Relaxed surfaces of BaPbBi4NiTiSi12O36 (P312)

Miller indices refer to the conventional cell with roughly a = 6.7 Å, c = 19.1 Å. A slab's termination, or an adsorbate's site, needn't be the most stable one. Unless it was free, the lattice is the bulk crystal's, which may come from another functional.

A (0001) slab with OH added as an adsorbate (2 Ba, 8 Bi, 1 H, 2 Ni, 73 O, 2 Pb, 24 Si and 2 Ti atoms, net moment 1 μB), relaxed in r2SCAN with the first 58 atoms held:
114
Lattice="6.685 0 0 0 11.5788 0 0 0 34.9135" pbc="T T F"
Pb 3.402 9.702 6.554
O 4.143 7.851 7.422
O 1.996 5.47 7.62
O 4.757 11.425 7.598
O 0.482 1.009 7.709
O 1.419 9.998 7.741
Ni 6.502 10.92 7.664
O 3.353 5.05 8.015
O 6.326 6.378 8.432
O 4.478 2.399 8.533
Si 5.111 7.504 8.646
O 1.953 2.995 8.777
O 5.971 8.96 8.758
Si 4.344 0.789 8.873
Si 1.433 1.447 8.927
Si 3.441 3.624 8.921
Si 1.221 6.3 8.856
O 2.752 0.503 9.054
O 1.698 7.841 9.104
Si 0.867 9.224 9.074
O 4.393 7.227 10.077
O 4.99 0.208 10.245
O 4.042 4.121 10.34
O 1.546 5.57 10.25
O 0.745 1.524 10.393
O 1.01 10.043 10.443
Bi 6.679 3.808 11.077
Bi 3.354 9.737 11.099
Bi 3.422 5.838 11.456
Bi 6.619 0.041 11.665
O 1.679 3.886 12.405
O 5.764 5.337 12.375
O 2.529 8.21 12.363
O 5.063 9.706 12.416
O 2.504 11.178 12.405
O 5.858 2.335 12.461
Si 1.698 8.125 13.747
Si 2.833 0.301 13.818
Si 5.019 2.331 13.836
Si 2.153 3.211 13.786
O 3.788 3.405 13.842
Si 6.18 6.077 13.755
O 1.042 6.614 13.76
O 5.2 7.401 13.83
Si 5.517 9.004 13.799
O 0.464 9.195 13.824
O 4.375 0.821 13.909
O 1.841 1.608 13.856
O 5.947 2.449 15.138
O 1.602 3.95 15.102
O 5.846 5.217 15.072
O 2.617 8.235 15.062
O 4.948 9.753 15.099
O 2.446 11 15.099
Ti 0.013 3.874 16.215
Ba 3.361 5.805 16.159
Ti 3.33 9.663 16.198
Ba 6.667 0.015 16.255
O 5.083 3.973 17.319
O 0.891 5.221 17.31
O 4.078 8.239 17.285
O 1.736 9.728 17.302
O 4.18 11.008 17.33
O 0.714 2.461 17.367
O 5.649 6.612 18.529
Si 3.836 0.293 18.641
O 2.292 0.833 18.619
O 4.823 1.611 18.569
Si 4.519 3.217 18.619
O 2.886 3.415 18.587
Si 0.505 6.082 18.607
O 1.499 7.391 18.578
Si 5.006 8.124 18.59
Si 1.189 8.994 18.622
O 6.239 9.196 18.57
Si 1.652 2.349 18.666
O 4.975 3.891 20.012
O 0.836 5.355 20.006
O 4.172 8.148 19.967
O 1.664 9.695 19.989
O 4.231 11.133 20.022
O 0.855 2.418 20.073
Bi 6.633 0.008 20.828
Bi 3.382 5.837 20.761
Bi 6.678 3.912 21.339
Bi 3.34 9.625 21.328
O 2.43 7.346 21.892
O 5.982 9.909 22
O 2.291 4.421 22.086
O 1.757 11.486 22.069
O 5.779 1.34 22.282
O 4.938 6.042 22.261
O 4.174 3.089 23.281
O 1.673 2.194 23.402
Si 2.627 3.524 23.378
O 0.516 6.322 23.449
Si 1.834 7.27 23.391
Si 6.552 9.465 23.444
Si 2.073 0.607 23.479
Si 4.915 1.642 23.618
Si 5.605 6.651 23.596
O 1.35 8.825 23.577
O 3.671 0.556 23.821
O 5.503 8.271 23.885
O 6.638 10.881 24.351
O 2.908 6.889 24.519
O 1.313 11.322 24.704
O 2.249 4.253 24.793
O 5.238 5.767 24.942
O 5.727 1.957 24.961
Ni 3.509 5.42 25.341
Pb 6.357 3.757 25.932
H 3.556 3.402 26.441
O 4.106 4.187 26.563

A (0001) slab with OH added as an adsorbate (2 Ba, 8 Bi, 1 H, 2 Ni, 73 O, 2 Pb, 24 Si and 2 Ti atoms, net moment 1 μB), relaxed in r2SCAN with the first 58 atoms held:
114
Lattice="6.685 0 0 0 11.5788 0 0 0 34.9135" pbc="T T F"
Pb 3.402 9.702 6.554
O 4.143 7.851 7.422
O 1.996 5.47 7.62
O 4.757 11.425 7.598
O 0.482 1.009 7.709
O 1.419 9.998 7.741
Ni 6.502 10.92 7.664
O 3.353 5.05 8.015
O 6.326 6.378 8.432
O 4.478 2.399 8.533
Si 5.111 7.504 8.646
O 1.953 2.995 8.777
O 5.971 8.96 8.758
Si 4.344 0.789 8.873
Si 1.433 1.447 8.927
Si 3.441 3.624 8.921
Si 1.221 6.3 8.856
O 2.752 0.503 9.054
O 1.698 7.841 9.104
Si 0.867 9.224 9.074
O 4.393 7.227 10.077
O 4.99 0.208 10.245
O 4.042 4.121 10.34
O 1.546 5.57 10.25
O 0.745 1.524 10.393
O 1.01 10.043 10.443
Bi 6.679 3.808 11.077
Bi 3.354 9.737 11.099
Bi 3.422 5.838 11.456
Bi 6.619 0.041 11.665
O 1.679 3.886 12.405
O 5.764 5.337 12.375
O 2.529 8.21 12.363
O 5.063 9.706 12.416
O 2.504 11.178 12.405
O 5.858 2.335 12.461
Si 1.698 8.125 13.747
Si 2.833 0.301 13.818
Si 5.019 2.331 13.836
Si 2.153 3.211 13.786
O 3.788 3.405 13.842
Si 6.18 6.077 13.755
O 1.042 6.614 13.76
O 5.2 7.401 13.83
Si 5.517 9.004 13.799
O 0.464 9.195 13.824
O 4.375 0.821 13.909
O 1.841 1.608 13.856
O 5.947 2.449 15.138
O 1.602 3.95 15.102
O 5.846 5.217 15.072
O 2.617 8.235 15.062
O 4.948 9.753 15.099
O 2.446 11 15.099
Ti 0.013 3.874 16.215
Ba 3.361 5.805 16.159
Ti 3.33 9.663 16.198
Ba 6.667 0.015 16.255
O 5.084 3.972 17.32
O 0.891 5.222 17.309
O 4.078 8.239 17.285
O 1.736 9.728 17.302
O 4.181 11.007 17.33
O 0.715 2.462 17.368
O 5.65 6.612 18.53
Si 3.836 0.292 18.641
O 2.293 0.832 18.617
O 4.824 1.609 18.57
Si 4.521 3.216 18.62
O 2.888 3.414 18.589
Si 0.506 6.081 18.607
O 1.499 7.391 18.578
Si 5.006 8.123 18.59
Si 1.188 8.994 18.621
O 6.239 9.196 18.569
Si 1.653 2.349 18.666
O 4.978 3.888 20.013
O 0.84 5.352 20.004
O 4.172 8.148 19.966
O 1.663 9.698 19.988
O 4.229 11.132 20.023
O 0.858 2.416 20.074
Bi 6.632 0.013 20.829
Bi 3.376 5.827 20.758
Bi 6.681 3.908 21.34
Bi 3.337 9.624 21.325
O 2.408 7.34 21.871
O 5.982 9.917 22.006
O 2.295 4.41 22.085
O 1.752 11.494 22.075
O 5.766 1.362 22.265
O 4.925 6.047 22.266
O 4.176 3.106 23.316
O 1.677 2.199 23.417
Si 2.624 3.535 23.397
O 0.504 6.319 23.448
Si 1.824 7.261 23.373
Si 6.555 9.467 23.446
Si 2.078 0.612 23.485
Si 4.915 1.651 23.613
Si 5.593 6.656 23.597
O 1.35 8.816 23.576
O 3.68 0.558 23.812
O 5.502 8.276 23.891
O 6.649 10.878 24.36
O 2.918 6.875 24.484
O 1.327 11.315 24.708
O 2.228 4.288 24.791
O 5.766 1.942 24.938
O 5.234 5.777 24.953
Ni 3.511 5.426 25.346
Pb 6.378 3.722 25.915
O 4.095 4.192 26.612
H 4.145 4.681 27.443

A (0001) slab with OH added as an adsorbate (2 Ba, 8 Bi, 1 H, 2 Ni, 73 O, 2 Pb, 24 Si and 2 Ti atoms, net moment 1 μB), relaxed in r2SCAN with the first 58 atoms held:
114
Lattice="6.685 0 0 0 11.5788 0 0 0 34.9135" pbc="T T F"
Pb 3.402 9.702 6.554
O 4.143 7.851 7.422
O 1.996 5.47 7.62
O 4.757 11.425 7.598
O 0.482 1.009 7.709
O 1.419 9.998 7.741
Ni 6.502 10.92 7.664
O 3.353 5.05 8.015
O 6.326 6.378 8.432
O 4.478 2.399 8.533
Si 5.111 7.504 8.646
O 1.953 2.995 8.777
O 5.971 8.96 8.758
Si 4.344 0.789 8.873
Si 1.433 1.447 8.927
Si 3.441 3.624 8.921
Si 1.221 6.3 8.856
O 2.752 0.503 9.054
O 1.698 7.841 9.104
Si 0.867 9.224 9.074
O 4.393 7.227 10.077
O 4.99 0.208 10.245
O 4.042 4.121 10.34
O 1.546 5.57 10.25
O 0.745 1.524 10.393
O 1.01 10.043 10.443
Bi 6.679 3.808 11.077
Bi 3.354 9.737 11.099
Bi 3.422 5.838 11.456
Bi 6.619 0.041 11.665
O 1.679 3.886 12.405
O 5.764 5.337 12.375
O 2.529 8.21 12.363
O 5.063 9.706 12.416
O 2.504 11.178 12.405
O 5.858 2.335 12.461
Si 1.698 8.125 13.747
Si 2.833 0.301 13.818
Si 5.019 2.331 13.836
Si 2.153 3.211 13.786
O 3.788 3.405 13.842
Si 6.18 6.077 13.755
O 1.042 6.614 13.76
O 5.2 7.401 13.83
Si 5.517 9.004 13.799
O 0.464 9.195 13.824
O 4.375 0.821 13.909
O 1.841 1.608 13.856
O 5.947 2.449 15.138
O 1.602 3.95 15.102
O 5.846 5.217 15.072
O 2.617 8.235 15.062
O 4.948 9.753 15.099
O 2.446 11 15.099
Ti 0.013 3.874 16.215
Ba 3.361 5.805 16.159
Ti 3.33 9.663 16.198
Ba 6.667 0.015 16.255
O 0.721 2.451 17.335
O 5.095 3.986 17.324
O 0.89 5.213 17.326
O 4.069 8.239 17.304
O 1.739 9.73 17.315
O 4.192 11.008 17.313
O 4.831 1.617 18.541
O 5.647 6.605 18.545
Si 3.845 0.301 18.617
O 2.3 0.834 18.584
Si 1.66 2.351 18.632
Si 4.521 3.221 18.612
O 2.89 3.42 18.554
Si 0.505 6.073 18.625
O 1.495 7.388 18.587
Si 4.998 8.114 18.608
Si 1.183 8.99 18.628
O 6.233 9.187 18.573
O 0.865 2.411 20.033
O 4.949 3.878 20.022
O 0.845 5.357 20.03
O 4.178 8.147 19.997
O 1.646 9.675 20.01
O 4.229 11.16 20.005
Bi 0.07 0.023 20.787
Bi 3.306 5.825 20.798
Bi 3.383 9.681 21.333
Bi 6.644 3.875 21.36
O 5.798 10.117 22.031
O 5.029 5.786 22.107
O 1.772 11.464 22.121
O 6.097 1.468 22.214
O 2.361 4.449 22.21
O 2.574 7.313 22.174
O 4.385 3.063 23.161
O 3.921 0.493 23.391
Si 2.866 3.525 23.415
Si 6.165 9.399 23.416
Si 2.3 0.585 23.475
Si 5.107 1.611 23.481
O 1.902 2.204 23.514
O 0.463 6.319 23.499
Si 5.532 6.503 23.452
Si 1.67 7.418 23.495
O 5.198 8.091 23.496
O 1.023 8.906 23.486
O 5.838 10.442 24.646
O 4.979 5.8 24.822
O 1.747 0.052 24.876
O 5.767 1.756 24.919
O 2.68 4.149 24.927
O 2.472 7.261 24.91
Ni 3.295 5.764 25.214
H 0.788 10.41 25.553
O 6.602 10.021 25.818
Pb 0.891 1.749 25.976

A (0001) slab with OH added as an adsorbate (2 Ba, 8 Bi, 1 H, 2 Ni, 73 O, 2 Pb, 24 Si and 2 Ti atoms, net moment 1 μB), relaxed in r2SCAN with the first 58 atoms held:
114
Lattice="6.685 0 0 0 11.5788 0 0 0 34.9135" pbc="T T F"
Pb 3.402 9.702 6.554
O 4.143 7.851 7.422
O 1.996 5.47 7.62
O 4.757 11.425 7.598
O 0.482 1.009 7.709
O 1.419 9.998 7.741
Ni 6.502 10.92 7.664
O 3.353 5.05 8.015
O 6.326 6.378 8.432
O 4.478 2.399 8.533
Si 5.111 7.504 8.646
O 1.953 2.995 8.777
O 5.971 8.96 8.758
Si 4.344 0.789 8.873
Si 1.433 1.447 8.927
Si 3.441 3.624 8.921
Si 1.221 6.3 8.856
O 2.752 0.503 9.054
O 1.698 7.841 9.104
Si 0.867 9.224 9.074
O 4.393 7.227 10.077
O 4.99 0.208 10.245
O 4.042 4.121 10.34
O 1.546 5.57 10.25
O 0.745 1.524 10.393
O 1.01 10.043 10.443
Bi 6.679 3.808 11.077
Bi 3.354 9.737 11.099
Bi 3.422 5.838 11.456
Bi 6.619 0.041 11.665
O 1.679 3.886 12.405
O 5.764 5.337 12.375
O 2.529 8.21 12.363
O 5.063 9.706 12.416
O 2.504 11.178 12.405
O 5.858 2.335 12.461
Si 1.698 8.125 13.747
Si 2.833 0.301 13.818
Si 5.019 2.331 13.836
Si 2.153 3.211 13.786
O 3.788 3.405 13.842
Si 6.18 6.077 13.755
O 1.042 6.614 13.76
O 5.2 7.401 13.83
Si 5.517 9.004 13.799
O 0.464 9.195 13.824
O 4.375 0.821 13.909
O 1.841 1.608 13.856
O 5.947 2.449 15.138
O 1.602 3.95 15.102
O 5.846 5.217 15.072
O 2.617 8.235 15.062
O 4.948 9.753 15.099
O 2.446 11 15.099
Ti 0.013 3.874 16.215
Ba 3.361 5.805 16.159
Ti 3.33 9.663 16.198
Ba 6.667 0.015 16.255
O 5.078 3.978 17.297
O 0.88 5.211 17.335
O 4.077 8.238 17.298
O 1.724 9.709 17.298
O 4.181 11.018 17.311
O 0.707 2.467 17.371
Si 3.835 0.308 18.616
O 2.293 0.847 18.586
O 4.826 1.623 18.553
Si 4.53 3.234 18.608
O 2.899 3.433 18.576
Si 0.501 6.063 18.643
O 5.645 6.6 18.567
O 1.493 7.377 18.606
Si 4.988 8.105 18.616
Si 1.179 8.978 18.621
O 6.227 9.178 18.594
Si 1.668 2.37 18.651
O 5.014 3.907 19.987
O 0.846 5.333 20.043
O 4.132 8.144 19.983
O 1.655 9.714 19.974
O 4.22 11.148 19.994
O 0.905 2.426 20.077
Bi 0.018 11.564 20.667
Bi 3.271 5.891 20.897
Bi 6.646 3.849 21.348
Bi 3.343 9.681 21.323
O 2.216 7.418 21.877
O 5.861 10.047 21.949
O 1.769 0.005 21.976
O 5.955 1.338 22.122
O 4.794 6.274 22.339
O 2.239 4.669 22.471
O 4.183 2.952 22.707
Si 2.099 0.678 23.4
Si 4.957 1.634 23.35
Si 2.843 3.517 23.413
Si 1.612 7.47 23.369
Si 6.395 9.658 23.417
O 1.773 2.279 23.482
O 1.19 9.032 23.464
O 3.73 0.54 23.639
O 0.304 6.546 23.615
Si 5.383 6.864 23.709
O 5.334 8.51 23.937
O 6.582 11.081 24.298
O 2.691 7.251 24.55
O 1.297 11.418 24.622
O 5.696 2.144 24.674
O 3.292 3.935 24.943
O 4.864 5.996 25.007
Ni 3.024 5.68 25.267
H 0.864 6.141 25.756
Pb 5.702 3.871 25.905
O 1.351 5.318 25.888

A (0001) slab (2 Ba, 8 Bi, 2 Ni, 72 O, 2 Pb, 24 Si and 2 Ti atoms), relaxed in r2SCAN with the first 58 atoms held:
112
Lattice="6.685 0 0 0 11.5788 0 0 0 34.9135" pbc="T T F"
Pb 3.402 9.702 6.554
O 4.143 7.851 7.422
O 1.996 5.47 7.62
O 4.757 11.425 7.598
O 0.482 1.009 7.709
O 1.419 9.998 7.741
Ni 6.502 10.92 7.664
O 3.353 5.05 8.015
O 6.326 6.378 8.432
O 4.478 2.399 8.533
Si 5.111 7.504 8.646
O 1.953 2.995 8.777
O 5.971 8.96 8.758
Si 4.344 0.789 8.873
Si 1.433 1.447 8.927
Si 3.441 3.624 8.921
Si 1.221 6.3 8.856
O 2.752 0.503 9.054
O 1.698 7.841 9.104
Si 0.867 9.224 9.074
O 4.393 7.227 10.077
O 4.99 0.208 10.245
O 4.042 4.121 10.34
O 1.546 5.57 10.25
O 0.745 1.524 10.393
O 1.01 10.043 10.443
Bi 6.679 3.808 11.077
Bi 3.354 9.737 11.099
Bi 3.422 5.838 11.456
Bi 6.619 0.041 11.665
O 1.679 3.886 12.405
O 5.764 5.337 12.375
O 2.529 8.21 12.363
O 5.063 9.706 12.416
O 2.504 11.178 12.405
O 5.858 2.335 12.461
Si 1.698 8.125 13.747
Si 2.833 0.301 13.818
Si 5.019 2.331 13.836
Si 2.153 3.211 13.786
O 3.788 3.405 13.842
Si 6.18 6.077 13.755
O 1.042 6.614 13.76
O 5.2 7.401 13.83
Si 5.517 9.004 13.799
O 0.464 9.195 13.824
O 4.375 0.821 13.909
O 1.841 1.608 13.856
O 5.947 2.449 15.138
O 1.602 3.95 15.102
O 5.846 5.217 15.072
O 2.617 8.235 15.062
O 4.948 9.753 15.099
O 2.446 11 15.099
Ti 0.013 3.874 16.215
Ba 3.361 5.805 16.159
Ti 3.33 9.663 16.198
Ba 6.667 0.015 16.255
O 5.08 3.964 17.314
O 0.897 5.21 17.314
O 4.082 8.239 17.274
O 1.741 9.739 17.311
O 4.181 11.006 17.342
O 0.726 2.445 17.351
O 5.653 6.61 18.504
O 4.827 1.611 18.583
Si 4.511 3.214 18.614
O 2.879 3.405 18.59
Si 0.511 6.091 18.596
O 1.502 7.398 18.557
Si 5.01 8.121 18.577
Si 1.191 9.001 18.628
O 6.24 9.195 18.572
Si 3.849 0.288 18.66
O 2.302 0.824 18.655
Si 1.645 2.335 18.666
O 0.812 2.421 20.05
O 4.964 3.916 19.997
O 0.839 5.389 20.008
O 4.17 8.124 19.95
O 1.666 9.675 20.009
O 4.267 11.127 20.039
Bi 3.409 5.827 20.746
Bi 6.606 0.049 20.962
Bi 6.673 3.95 21.314
Bi 3.351 9.596 21.336
O 2.337 4.244 21.964
O 2.604 7.311 22.022
O 5.989 9.908 22.074
O 5.044 5.995 22.16
O 1.799 11.352 22.167
O 5.63 1.439 22.34
O 1.644 2.045 23.306
Si 2.472 3.428 23.336
O 0.595 6.29 23.352
Si 5.688 6.574 23.534
Si 1.915 7.232 23.487
Si 6.59 9.409 23.493
Si 2.124 0.506 23.561
O 1.393 8.78 23.641
O 4.053 3.172 23.666
Si 4.917 1.716 23.773
O 5.552 8.183 23.877
O 3.702 0.589 23.987
O 6.676 10.836 24.398
O 1.919 4.208 24.665
Ni 3.53 5.118 24.735
O 2.863 6.788 24.705
O 5.275 5.628 24.805
O 1.348 11.255 24.796
O 5.888 2.064 24.993
Pb 6.627 3.918 25.86

A (0001) slab (2 Ba, 8 Bi, 2 Ni, 72 O, 2 Pb, 24 Si and 2 Ti atoms), relaxed in HSE06+D4 with the first 58 atoms held:
112
Lattice="6.685 0 0 0 11.5788 0 0 0 34.9135" pbc="T T F"
Pb 3.402 9.702 6.554
O 4.143 7.851 7.422
O 1.996 5.47 7.62
O 4.757 11.425 7.598
O 0.482 1.009 7.709
O 1.419 9.998 7.741
Ni 6.502 10.92 7.664
O 3.353 5.05 8.015
O 6.326 6.378 8.432
O 4.478 2.399 8.533
Si 5.111 7.504 8.646
O 1.953 2.995 8.777
O 5.971 8.96 8.758
Si 4.344 0.789 8.873
Si 1.433 1.447 8.927
Si 3.441 3.624 8.921
Si 1.221 6.3 8.856
O 2.752 0.503 9.054
O 1.698 7.841 9.104
Si 0.867 9.224 9.074
O 4.393 7.227 10.077
O 4.99 0.208 10.245
O 4.042 4.121 10.34
O 1.546 5.57 10.25
O 0.745 1.524 10.393
O 1.01 10.043 10.443
Bi 6.679 3.808 11.077
Bi 3.354 9.737 11.099
Bi 3.422 5.838 11.456
Bi 6.619 0.041 11.665
O 1.679 3.886 12.405
O 5.764 5.337 12.375
O 2.529 8.21 12.363
O 5.063 9.706 12.416
O 2.504 11.178 12.405
O 5.858 2.335 12.461
Si 1.698 8.125 13.747
Si 2.833 0.301 13.818
Si 5.019 2.331 13.836
Si 2.153 3.211 13.786
O 3.788 3.405 13.842
Si 6.18 6.077 13.755
O 1.042 6.614 13.76
O 5.2 7.401 13.83
Si 5.517 9.004 13.799
O 0.464 9.195 13.824
O 4.375 0.821 13.909
O 1.841 1.608 13.856
O 5.947 2.449 15.138
O 1.602 3.95 15.102
O 5.846 5.217 15.072
O 2.617 8.235 15.062
O 4.948 9.753 15.099
O 2.446 11 15.099
Ti 0.013 3.874 16.215
Ba 3.361 5.805 16.159
Ti 3.33 9.663 16.198
Ba 6.667 0.015 16.255
O 0.721 2.454 17.336
O 5.089 3.967 17.301
O 0.894 5.208 17.291
O 4.076 8.249 17.264
O 1.742 9.735 17.283
O 4.175 11.008 17.315
O 5.652 6.617 18.469
O 1.499 7.389 18.525
O 6.248 9.194 18.54
Si 3.837 0.293 18.623
O 2.296 0.834 18.615
O 4.82 1.609 18.551
Si 1.652 2.346 18.636
Si 4.513 3.21 18.589
O 2.885 3.408 18.555
Si 0.503 6.09 18.565
Si 5.017 8.126 18.552
Si 1.194 8.988 18.591
O 4.193 8.135 19.929
O 0.834 2.433 20.023
O 4.964 3.895 19.975
O 0.816 5.383 19.97
O 1.677 9.662 19.961
O 4.245 11.128 19.995
Bi 3.41 5.839 20.709
Bi 6.622 0.026 20.833
Bi 6.673 3.94 21.261
Bi 3.352 9.604 21.275
O 2.311 4.33 21.934
O 2.527 7.325 21.887
O 5.977 9.932 21.971
O 1.781 11.398 22.039
O 5.7 1.38 22.217
O 4.986 6.02 22.155
O 1.655 2.087 23.233
Si 2.531 3.444 23.245
O 0.562 6.31 23.306
Si 2.113 0.535 23.432
O 4.108 3.124 23.379
Si 1.872 7.267 23.362
Si 6.571 9.446 23.388
Si 5.662 6.614 23.5
O 1.369 8.816 23.502
Si 4.924 1.686 23.601
O 3.699 0.577 23.826
O 5.54 8.23 23.798
O 6.683 10.86 24.303
O 2.025 4.186 24.621
O 2.855 6.871 24.554
O 1.332 11.281 24.659
Ni 3.52 5.238 24.772
O 5.268 5.709 24.807
O 5.845 2.062 24.856
Pb 6.664 3.867 25.708

A (0001) slab with OH added as an adsorbate (2 Ba, 8 Bi, 1 H, 2 Ni, 73 O, 2 Pb, 24 Si and 2 Ti atoms, net moment 1 μB), relaxed in HSE06+D4 with the first 58 atoms held:
114
Lattice="6.685 0 0 0 11.5788 0 0 0 34.9135" pbc="T T F"
Pb 3.402 9.702 6.554
O 4.143 7.851 7.422
O 1.996 5.47 7.62
O 4.757 11.425 7.598
O 0.482 1.009 7.709
O 1.419 9.998 7.741
Ni 6.502 10.92 7.664
O 3.353 5.05 8.015
O 6.326 6.378 8.432
O 4.478 2.399 8.533
Si 5.111 7.504 8.646
O 1.953 2.995 8.777
O 5.971 8.96 8.758
Si 4.344 0.789 8.873
Si 1.433 1.447 8.927
Si 3.441 3.624 8.921
Si 1.221 6.3 8.856
O 2.752 0.503 9.054
O 1.698 7.841 9.104
Si 0.867 9.224 9.074
O 4.393 7.227 10.077
O 4.99 0.208 10.245
O 4.042 4.121 10.34
O 1.546 5.57 10.25
O 0.745 1.524 10.393
O 1.01 10.043 10.443
Bi 6.679 3.808 11.077
Bi 3.354 9.737 11.099
Bi 3.422 5.838 11.456
Bi 6.619 0.041 11.665
O 1.679 3.886 12.405
O 5.764 5.337 12.375
O 2.529 8.21 12.363
O 5.063 9.706 12.416
O 2.504 11.178 12.405
O 5.858 2.335 12.461
Si 1.698 8.125 13.747
Si 2.833 0.301 13.818
Si 5.019 2.331 13.836
Si 2.153 3.211 13.786
O 3.788 3.405 13.842
Si 6.18 6.077 13.755
O 1.042 6.614 13.76
O 5.2 7.401 13.83
Si 5.517 9.004 13.799
O 0.464 9.195 13.824
O 4.375 0.821 13.909
O 1.841 1.608 13.856
O 5.947 2.449 15.138
O 1.602 3.95 15.102
O 5.846 5.217 15.072
O 2.617 8.235 15.062
O 4.948 9.753 15.099
O 2.446 11 15.099
Ti 0.013 3.874 16.215
Ba 3.361 5.805 16.159
Ti 3.33 9.663 16.198
Ba 6.667 0.015 16.255
O 0.715 2.464 17.343
O 5.09 3.971 17.302
O 0.89 5.215 17.289
O 4.075 8.246 17.267
O 1.74 9.728 17.279
O 4.177 11.005 17.31
O 4.82 1.606 18.539
O 5.648 6.618 18.487
O 1.496 7.385 18.539
O 6.247 9.194 18.535
Si 3.829 0.296 18.611
O 2.291 0.838 18.589
Si 1.658 2.353 18.634
Si 4.52 3.21 18.59
O 2.892 3.412 18.556
Si 0.498 6.084 18.573
Si 5.014 8.128 18.557
Si 1.192 8.984 18.587
O 4.189 8.154 19.932
O 1.674 9.676 19.949
O 0.858 2.427 20.033
O 4.977 3.879 19.979
O 0.817 5.362 19.969
O 4.221 11.135 19.987
Bi 6.636 0.002 20.749
Bi 3.388 5.833 20.693
Bi 6.68 3.915 21.276
Bi 3.345 9.622 21.265
O 2.443 7.332 21.807
O 5.993 9.918 21.911
O 2.302 4.417 21.993
O 1.747 11.49 21.973
O 5.79 1.318 22.193
O 4.941 6.038 22.162
O 4.182 3.071 23.151
O 1.68 2.193 23.312
Si 2.642 3.514 23.273
O 0.516 6.318 23.341
Si 1.833 7.262 23.294
Si 6.561 9.462 23.345
Si 2.069 0.605 23.377
Si 4.909 1.627 23.506
Si 5.609 6.651 23.49
O 1.353 8.815 23.473
O 3.667 0.545 23.706
O 5.51 8.269 23.773
O 6.66 10.863 24.269
O 2.902 6.879 24.421
O 1.306 11.317 24.595
O 2.282 4.247 24.685
O 5.236 5.772 24.828
O 5.704 1.951 24.856
Ni 3.516 5.428 25.239
Pb 6.37 3.743 25.787
H 3.561 3.434 26.365
O 4.127 4.209 26.45
